Relaxed structures: R-3c Fe2O3(0001) on F-43m InP(111)A

3 cells of Fe2O3(0001) on 4 of InP(111)A, with [1-100] along [10-1]; the film is strained by −3.7% and −3.7% in the plane and +2.5% along its normal. The learned potential PET-MAD placed the film on the substrate, for up to three pairs of terminations. DFT then relaxed up to 6 Å on each side of the interface, with the rest of the substrate held and the rest of the film rigid, and the same atoms of each slab alone.

The strained slab of R-3c Fe2O3(0001) alone (60 Fe and 90 O atoms), relaxed in r2SCAN+rVV10:
150
Lattice="8.3241 0 0 4.162 7.2089 0 0 0 34.56" pbc="T T F"
Fe 9.562 2.304 6.214
Fe 5.399 4.707 6.214
Fe 9.562 7.11 6.213
O 8.118 1.409 6.702
O 2.734 1.502 6.703
O 5.346 1.598 6.702
O 3.956 3.812 6.702
O 6.896 3.905 6.703
O 9.508 4.001 6.702
O 8.118 6.215 6.702
O 11.058 6.308 6.703
O 5.346 6.404 6.702
Fe 6.787 2.304 7.689
Fe 10.949 4.707 7.689
Fe 6.787 7.11 7.689
Fe 4.013 2.304 8.046
Fe 8.175 4.707 8.046
Fe 12.337 7.11 8.046
O 1.315 0.637 9.063
O 3.919 0.667 9.063
O 6.805 0.801 9.063
O 5.477 3.04 9.063
O 8.081 3.07 9.063
O 2.643 3.204 9.063
O 9.639 5.443 9.063
O 3.919 5.473 9.063
O 6.805 5.607 9.063
Fe 9.563 2.304 9.96
Fe 5.401 4.707 9.96
Fe 9.563 7.11 9.96
Fe 6.788 2.304 10.547
Fe 10.95 4.707 10.547
Fe 6.788 7.11 10.547
O 5.39 1.351 11.429
O 2.499 1.589 11.43
O 8.313 1.569 11.429
O 9.552 3.754 11.429
O 4.151 3.972 11.429
O 6.661 3.991 11.43
O 5.39 6.157 11.429
O 8.313 6.375 11.429
O 10.823 6.394 11.43
Fe 4.013 2.303 12.32
Fe 8.175 4.706 12.32
Fe 12.337 7.109 12.32
Fe 9.562 2.304 12.885
Fe 5.4 4.707 12.885
Fe 9.562 7.11 12.885
O 1.1 0.636 13.777
O 6.914 0.616 13.775
O 4.024 0.854 13.775
O 2.752 3.018 13.775
O 5.262 3.039 13.777
O 8.186 3.257 13.775
O 6.914 5.421 13.775
O 9.424 5.442 13.777
O 4.024 5.66 13.775
Fe 6.788 2.304 14.644
Fe 10.95 4.707 14.644
Fe 6.788 7.11 14.644
Fe 4.014 2.304 15.239
Fe 8.176 4.707 15.239
Fe 12.338 7.11 15.239
O 2.615 1.351 16.107
O 5.539 1.569 16.107
O 8.049 1.589 16.108
O 6.778 3.754 16.107
O 3.886 3.991 16.108
O 9.701 3.972 16.107
O 10.94 6.157 16.107
O 5.539 6.375 16.107
O 8.049 6.394 16.108
Fe 9.562 2.303 16.998
Fe 5.4 4.706 16.998
Fe 9.562 7.109 16.998
Fe 6.788 2.304 17.563
Fe 10.95 4.707 17.563
Fe 6.788 7.11 17.563
O 4.139 0.616 18.453
O 6.65 0.636 18.454
O 1.25 0.854 18.452
O 2.488 3.039 18.454
O 8.301 3.018 18.453
O 5.412 3.257 18.452
O 4.139 5.421 18.453
O 6.65 5.442 18.454
O 9.574 5.66 18.452
Fe 4.013 2.304 19.321
Fe 8.175 4.707 19.321
Fe 12.337 7.11 19.321
Fe 9.563 2.304 19.917
Fe 5.402 4.707 19.917
Fe 9.563 7.11 19.917
O 8.165 1.351 20.785
O 2.764 1.569 20.785
O 5.274 1.589 20.785
O 4.003 3.754 20.785
O 6.926 3.972 20.785
O 9.436 3.991 20.785
O 8.165 6.157 20.785
O 5.274 6.394 20.785
O 11.088 6.375 20.785
Fe 6.788 2.303 21.676
Fe 10.95 4.706 21.676
Fe 6.788 7.109 21.676
Fe 4.013 2.304 22.24
Fe 8.175 4.707 22.24
Fe 12.337 7.11 22.24
O 1.365 0.616 23.13
O 3.875 0.636 23.132
O 6.799 0.854 23.13
O 5.526 3.018 23.13
O 8.037 3.039 23.132
O 2.637 3.257 23.13
O 3.875 5.442 23.132
O 9.689 5.421 23.13
O 6.799 5.66 23.13
Fe 9.562 2.304 24.001
Fe 5.4 4.707 24.001
Fe 9.562 7.11 24.001
Fe 6.789 2.305 24.542
Fe 10.951 4.708 24.542
Fe 6.789 7.111 24.542
O 5.387 1.393 25.428
O 8.28 1.547 25.427
O 2.537 1.572 25.428
O 9.549 3.796 25.428
O 4.118 3.95 25.427
O 6.699 3.975 25.428
O 5.387 6.199 25.428
O 8.28 6.353 25.427
O 10.861 6.378 25.428
Fe 4.013 2.304 26.462
Fe 8.175 4.707 26.462
Fe 12.337 7.11 26.462
Fe 9.563 2.304 26.776
Fe 5.401 4.707 26.776
Fe 9.563 7.11 26.776
O 6.847 0.569 27.745
O 1.093 0.718 27.75
O 4.099 0.82 27.745
O 2.685 2.972 27.745
O 5.255 3.121 27.75
O 8.262 3.223 27.745
O 6.847 5.375 27.745
O 9.417 5.524 27.75
O 4.099 5.625 27.745
Fe 6.788 2.304 27.971
Fe 10.95 4.707 27.971
Fe 6.788 7.11 27.971

The interface (60 Fe, 28 In, 90 O and 28 P atoms), relaxed in r2SCAN+rVV10:
206
Lattice="8.3241 0 0 4.162 7.2089 0 0 0 60.48" pbc="T T F"
In 2.091 1.188 7.45
P 10.403 6.006 8.528
P 4.054 2.339 8.745
P 8.445 2.329 8.736
P 6.247 6.134 8.748
In 6.249 3.601 9.261
In 10.407 3.769 9.672
In 8.472 7.128 9.676
In 12.339 7.119 9.672
P 6.243 3.603 11.956
P 2.084 3.61 12.201
P 4.159 7.205 12.2
P 8.328 7.207 12.202
In 2.081 1.202 12.969
In 6.243 1.202 12.969
In 4.162 4.806 12.969
In 8.324 4.806 12.969
P 2.081 1.202 15.518
P 6.243 1.202 15.518
P 4.162 4.806 15.518
P 8.324 4.806 15.518
In 4.162 2.403 16.368
In 8.324 2.403 16.368
In 6.243 6.007 16.368
In 10.405 6.007 16.368
P 4.162 2.403 18.916
P 8.324 2.403 18.916
P 6.243 6.007 18.916
P 10.405 6.007 18.916
In 0 0 19.766
In 4.162 0 19.766
In 2.081 3.604 19.766
In 6.243 3.604 19.766
P 0 0 22.315
P 4.162 0 22.315
P 2.081 3.604 22.315
P 6.243 3.604 22.315
In 2.081 1.202 23.164
In 6.243 1.202 23.164
In 4.162 4.806 23.164
In 8.324 4.806 23.164
P 2.062 1.167 25.692
P 6.276 1.208 25.691
P 4.14 4.836 25.691
P 8.327 4.808 25.747
In 4.157 2.404 26.353
In 8.345 2.391 26.609
In 6.218 5.989 26.61
In 10.403 6.038 26.613
P 4.157 2.402 28.94
P 8.395 2.138 29.141
P 5.969 6.062 29.143
P 10.611 6.217 29.145
In 6.445 3.627 29.662
In 10.269 3.775 29.663
In 8.244 7.008 29.663
Fe 8.322 0 30.869
Fe 4.157 2.403 31.224
O 1.421 0.742 31.836
O 4.122 0.656 31.776
O 6.966 0.864 31.836
O 5.686 3.244 31.78
O 2.662 3.309 31.776
O 4.085 5.605 31.838
O 8.264 3.134 31.914
O 9.795 5.596 31.914
O 6.896 5.69 31.916
Fe 8.319 4.807 32.579
Fe 5.628 0.037 32.803
Fe 1.372 2.314 32.803
Fe 5.471 4.861 32.805
Fe 2.704 0.02 33.155
Fe 6.948 2.337 33.155
Fe 2.819 4.853 33.154
O 5.545 1.496 34.192
O 2.677 1.655 34.19
O 8.405 1.672 34.246
O 6.891 4.043 34.18
O 9.693 3.951 34.18
O 4.248 4.06 34.192
O 5.561 6.3 34.247
O 8.371 6.425 34.18
O 10.99 6.448 34.246
Fe 8.318 0.001 35.12
Fe 4.156 2.404 35.112
Fe 8.318 4.807 35.235
Fe 5.551 0.008 35.689
Fe 1.385 2.394 35.689
Fe 5.534 4.809 35.689
O 1.254 0.716 36.599
O 7.068 0.735 36.598
O 4.145 0.954 36.598
O 2.906 3.138 36.598
O 5.417 3.119 36.599
O 8.307 3.357 36.598
O 7.068 5.541 36.598
O 9.579 5.522 36.599
O 4.145 5.76 36.598
Fe 2.768 0.001 37.489
Fe 6.93 2.404 37.489
Fe 11.092 4.807 37.489
Fe 8.318 0.001 38.054
Fe 4.156 2.404 38.054
Fe 8.318 4.807 38.054
O 2.779 1.451 38.944
O 5.669 1.689 38.944
O 8.18 1.669 38.946
O 6.942 3.854 38.944
O 4.018 4.072 38.946
O 9.831 4.092 38.944
O 11.104 6.257 38.944
O 5.669 6.495 38.944
O 8.18 6.475 38.946
Fe 5.543 0.001 39.813
Fe 9.705 2.404 39.813
Fe 5.543 4.806 39.813
Fe 2.769 0.001 40.409
Fe 6.931 2.404 40.409
Fe 11.093 4.806 40.409
O 4.294 0.735 41.276
O 6.804 0.716 41.277
O 1.371 0.954 41.276
O 2.642 3.119 41.277
O 8.456 3.138 41.276
O 5.533 3.357 41.276
O 4.294 5.541 41.276
O 6.804 5.522 41.277
O 9.695 5.76 41.276
Fe 8.318 0.001 42.167
Fe 4.156 2.404 42.167
Fe 8.318 4.807 42.167
Fe 5.543 0.001 42.732
Fe 9.705 2.404 42.732
Fe 5.543 4.807 42.732
O 8.329 1.451 43.621
O 2.894 1.689 43.622
O 5.405 1.669 43.623
O 4.167 3.854 43.621
O 7.056 4.092 43.622
O 9.567 4.072 43.623
O 8.329 6.257 43.621
O 5.405 6.475 43.623
O 11.219 6.495 43.622
Fe 2.769 0.001 44.49
Fe 6.931 2.404 44.49
Fe 11.093 4.806 44.49
Fe 8.319 0.001 45.086
Fe 4.157 2.404 45.086
Fe 8.319 4.806 45.086
O 1.519 0.735 45.954
O 4.029 0.716 45.954
O 6.92 0.954 45.954
O 5.681 3.138 45.954
O 8.191 3.119 45.954
O 2.758 3.357 45.954
O 4.029 5.522 45.954
O 9.843 5.541 45.954
O 6.92 5.76 45.954
Fe 5.543 0.001 46.845
Fe 9.705 2.404 46.845
Fe 5.543 4.807 46.845
Fe 2.768 0.001 47.409
Fe 6.93 2.404 47.409
Fe 11.092 4.807 47.409
O 5.554 1.451 48.299
O 2.63 1.669 48.301
O 8.444 1.689 48.299
O 9.716 3.854 48.299
O 4.282 4.092 48.299
O 6.792 4.072 48.301
O 5.554 6.257 48.299
O 8.444 6.495 48.299
O 10.954 6.475 48.301
Fe 8.317 0.001 49.17
Fe 4.155 2.404 49.17
Fe 8.317 4.806 49.17
Fe 5.544 0 49.711
Fe 9.706 2.403 49.711
Fe 5.544 4.806 49.711
O 1.292 0.732 50.597
O 7.036 0.758 50.596
O 4.142 0.912 50.597
O 5.454 3.135 50.597
O 2.874 3.161 50.596
O 8.304 3.315 50.597
O 9.616 5.538 50.597
O 7.036 5.564 50.596
O 4.142 5.718 50.597
Fe 2.768 0.001 51.631
Fe 6.931 2.404 51.631
Fe 11.093 4.806 51.631
Fe 8.318 0.001 51.944
Fe 4.156 2.404 51.944
Fe 8.318 4.807 51.944
O 2.855 1.485 52.914
O 8.172 1.587 52.919
O 5.603 1.736 52.914
O 7.017 3.888 52.914
O 4.01 3.99 52.919
O 9.765 4.139 52.914
O 11.179 6.291 52.914
O 8.172 6.393 52.919
O 5.603 6.542 52.914
Fe 5.543 0 53.14
Fe 9.705 2.403 53.14
Fe 5.543 4.806 53.14
